Relaxed structures: MgI2 on GaGeTe

In the stack, the two sheets are strained by up to about 3% to share a cell.

The stack (Ga14Ge14I14Mg7Te14), relaxed in r2SCAN+rVV10:
63
Lattice="10.8557 0 0 5.4278 9.4013 0 0 0 29.3866" pbc="T T F"
Te 4.652 0.895 7.022
Te 11.631 2.238 7.022
Te 7.754 3.581 7.022
Te 3.877 4.924 7.022
Te 10.856 6.267 7.022
Te 6.979 7.61 7.022
Te 13.957 8.953 7.022
Ga 2.326 0.447 8.263
Ga 9.305 1.79 8.263
Ga 5.428 3.133 8.262
Ga 12.407 4.476 8.263
Ga 8.53 5.819 8.263
Ga 4.653 7.162 8.263
Ga 11.631 8.505 8.263
Ge 2.326 0.448 10.694
Ge 9.304 1.79 10.693
Ge 5.428 3.133 10.693
Ge 12.407 4.476 10.694
Ge 8.53 5.819 10.694
Ge 4.653 7.162 10.694
Ge 11.631 8.506 10.694
Ge 0 -0.001 11.48
Ge 6.977 1.343 11.48
Ge 3.103 2.686 11.48
Ge 10.08 4.027 11.479
Ge 6.204 5.371 11.48
Ge 13.182 6.716 11.479
Ge 9.304 8.059 11.479
Ga 6.977 1.342 13.91
Ga 3.104 2.686 13.909
Ga 10.079 4.023 13.906
Ga 6.206 5.372 13.911
Ga 13.185 6.717 13.907
Ga 9.3 8.062 13.909
Ga 5.428 9.399 13.913
Te 11.642 2.238 15.147
Te 3.88 4.932 15.147
Te 10.851 6.264 15.124
Te 4.65 0.896 15.158
Te 7.756 3.573 15.154
Te 6.976 7.605 15.16
Te 13.951 8.959 15.155
I 6.519 1.066 19.008
I 10.376 2.411 19.022
I 3.406 3.738 19.022
I 7.286 5.103 19.014
I 11.173 6.441 19.048
I 15.049 7.772 19.013
I 8.066 9.129 19.009
Mg 0.311 0.172 20.708
Mg 4.187 1.515 20.708
Mg 8.064 2.859 20.708
Mg 11.941 4.201 20.711
Mg 4.963 5.547 20.709
Mg 8.838 6.89 20.71
Mg 12.718 8.234 20.71
I 8.839 0.616 22.404
I 1.858 1.96 22.405
I 5.738 3.305 22.402
I 9.613 4.647 22.405
I 13.494 5.99 22.406
I 6.514 7.335 22.405
I 10.389 8.679 22.405
